Relaxed crystal structures

MnRu3Si4 (R3), relaxed in r2SCAN:
{"group": "R3", "cell": {"a": 6.578, "c": 8.259}, "sites": [["Mn", "3a", 0, 0, 0.13], ["Ru", "9b", 0.3491, 0.4133, 0.275], ["Si", "3a", 0, 0, 0.8242], ["Si", "9b", 0.2945, 0.8997, 0.045]]}

Ru2CrSi (Fm-3m), relaxed in r2SCAN:
{"group": "Fm-3m", "cell": {"a": 5.879}, "sites": [["Cr", "4a", 0, 0, 0], ["Si", "4b", 0.5, 0.5, 0.5], ["Ru", "8c", 0.25, 0.25, 0.25]]}

MnRu3Si4 (Im-3m), relaxed in r2SCAN:
{"group": "Im-3m", "cell": {"a": 5.763}, "sites": [["Mn", "2a", 0, 0, 0], ["Ru", "6b", 0, 0.5, 0.5], ["Si", "8c", 0.25, 0.25, 0.25]]}

CrRu3Si4 (R3), relaxed in r2SCAN:
{"group": "R3", "cell": {"a": 6.596, "c": 8.185}, "sites": [["Cr", "3a", 0, 0, 0.13], ["Ru", "9b", 0.3457, 0.4163, 0.2833], ["Si", "3a", 0, 0, 0.8334], ["Si", "9b", 0.2906, 0.8944, 0.049]]}

CrRu3Si3 (Pnma), relaxed in r2SCAN:
{"group": "Pnma", "cell": {"a": 5.038, "b": 4.062, "c": 17.251}, "sites": [["Ru", "4c", 0.0182, 0.25, 0.1087], ["Ru", "4c", 0.1776, 0.25, 0.5288], ["Ru", "4c", 0.3566, 0.25, 0.8335], ["Cr", "4c", 0.3647, 0.25, 0.2438], ["Si", "4c", 0.007, 0.25, 0.3971], ["Si", "4c", 0.1623, 0.25, 0.9648], ["Si", "4c", 0.368, 0.25, 0.6858]]}

MnRu7Si8 (R3), relaxed in r2SCAN:
{"group": "R3", "cell": {"a": 6.622, "c": 16.421}, "sites": [["Mn", "3a", 0, 0, 0.0715], ["Ru", "3a", 0, 0, 0.5642], ["Ru", "9b", 0.6714, 0.5903, 0.1423], ["Ru", "9b", 0.6385, 0.5785, 0.644], ["Si", "3a", 0, 0, 0.918], ["Si", "3a", 0, 0, 0.4165], ["Si", "9b", 0.7026, 0.1049, 0.024], ["Si", "9b", 0.7161, 0.1068, 0.5303]]}

CrRu7Si8 (R3), relaxed in r2SCAN:
{"group": "R3", "cell": {"a": 6.626, "c": 16.393}, "sites": [["Cr", "3a", 0, 0, 0.0695], ["Ru", "3a", 0, 0, 0.5655], ["Ru", "9b", 0.6729, 0.5906, 0.143], ["Ru", "9b", 0.6383, 0.5761, 0.6458], ["Si", "3a", 0, 0, 0.918], ["Si", "3a", 0, 0, 0.4182], ["Si", "9b", 0.7037, 0.1048, 0.0249], ["Si", "9b", 0.7178, 0.1089, 0.5302]]}

CrRu3Si4 (P21), relaxed in r2SCAN:
{"group": "P2_1", "cell": {"a": 9.36, "b": 4.686, "c": 4.7, "beta": 89.62}, "sites": [["Cr", "2a", 0.8171, 0.137, 0.8878], ["Ru", "2a", 0.314, 0.1329, 0.8944], ["Ru", "2a", 0.0658, 0.3704, 0.6234], ["Ru", "2a", 0.5739, 0.3482, 0.6169], ["Si", "2a", 0.1708, 0.8408, 0.595], ["Si", "2a", 0.6687, 0.8321, 0.5862], ["Si", "2a", 0.9187, 0.6631, 0.9018], ["Si", "2a", 0.4248, 0.6515, 0.906]]}

Cr3Ru13Si16 (R3), relaxed in r2SCAN:
{"group": "R3", "cell": {"a": 13.213, "c": 8.191}, "sites": [["Cr", "9b", 0.5025, -0.0002, 0.131], ["Ru", "3a", 0, 0, 0.1285], ["Ru", "9b", 0.8224, 0.7893, 0.2867], ["Ru", "9b", 0.3274, 0.7914, 0.2835], ["Ru", "9b", 0.832, 0.2946, 0.2819], ["Ru", "9b", 0.328, 0.291, 0.2857], ["Si", "3a", 0, 0, 0.8328], ["Si", "9b", 0.4992, 0, 0.8341], ["Si", "9b", 0.8544, 0.5533, 0.0503], ["Si", "9b", 0.3532, 0.5526, 0.048], ["Si", "9b", 0.856, 0.0531, 0.0554], ["Si", "9b", 0.3566, 0.054, 0.0478]]}

MnRu3Si4 (R3), relaxed in PBEsol:
{"group": "R3", "cell": {"a": 6.554, "c": 8.043}, "sites": [["Mn", "3a", 0, 0, 0.13], ["Ru", "9b", 0.345, 0.4193, 0.2855], ["Si", "3a", 0, 0, 0.8416], ["Si", "9b", 0.2852, 0.8954, 0.0486]]}

MnRu3Si4 (P1), relaxed in r2SCAN:
{"group": "P1", "cell": {"a": 6.662, "b": 6.664, "c": 6.63, "alpha": 59.54, "beta": 59.85, "gamma": 60.03}, "sites": [["Mn", "1a", 0.07, 0.07, 0.07], ["Mn", "1a", 0.8, 0.0641, 0.5467], ["Ru", "1a", 0.5691, 0.5598, 0.5477], ["Ru", "1a", 0.2886, 0.5706, 0.0561], ["Ru", "1a", 0.5543, 0.8219, 0.0396], ["Ru", "1a", 0.068, 0.2658, 0.5689], ["Ru", "1a", 0.0604, 0.5627, 0.7841], ["Ru", "1a", 0.588, 0.0635, 0.2807], ["Si", "1a", 0.4098, 0.4184, 0.4083], ["Si", "1a", 0.9268, 0.9091, 0.9157], ["Si", "1a", 0.7329, 0.4207, 0.9026], ["Si", "1a", 0.2438, 0.9177, 0.4107], ["Si", "1a", 0.9274, 0.7149, 0.4123], ["Si", "1a", 0.4187, 0.2483, 0.9046], ["Si", "1a", 0.4134, 0.9137, 0.7212], ["Si", "1a", 0.9224, 0.4215, 0.224]]}

MnRu3Si4 (R3), relaxed in r2SCAN:
{"group": "R3", "cell": {"a": 13.234, "c": 8.155}, "sites": [["Mn", "3a", 0, 0, 0.138], ["Mn", "9b", 0.3226, 0.7808, 0.2686], ["Ru", "9b", 0.4986, 0.0047, 0.1104], ["Ru", "9b", 0.8339, 0.7932, 0.2725], ["Ru", "9b", 0.8205, 0.2849, 0.2644], ["Ru", "9b", 0.3289, 0.2928, 0.27], ["Si", "3a", 0, 0, 0.8327], ["Si", "9b", 0.499, -0.0025, 0.8172], ["Si", "9b", 0.8533, 0.5526, 0.034], ["Si", "9b", 0.3576, 0.5473, 0.0458], ["Si", "9b", 0.8575, 0.0557, 0.0274], ["Si", "9b", 0.3519, 0.0554, 0.0351]]}

MnRu3Si4 (P21), relaxed in r2SCAN:
{"group": "P2_1", "cell": {"a": 9.366, "b": 4.696, "c": 4.685, "beta": 89.41}, "sites": [["Mn", "2a", 0.071, 0.138, 0.9021], ["Ru", "2a", 0.565, 0.137, 0.8746], ["Ru", "2a", 0.3109, 0.3668, 0.6322], ["Ru", "2a", 0.825, 0.3682, 0.6132], ["Si", "2a", 0.4131, 0.8408, 0.5959], ["Si", "2a", 0.9246, 0.8467, 0.592], ["Si", "2a", 0.1685, 0.654, 0.9192], ["Si", "2a", 0.6657, 0.6646, 0.8929]]}
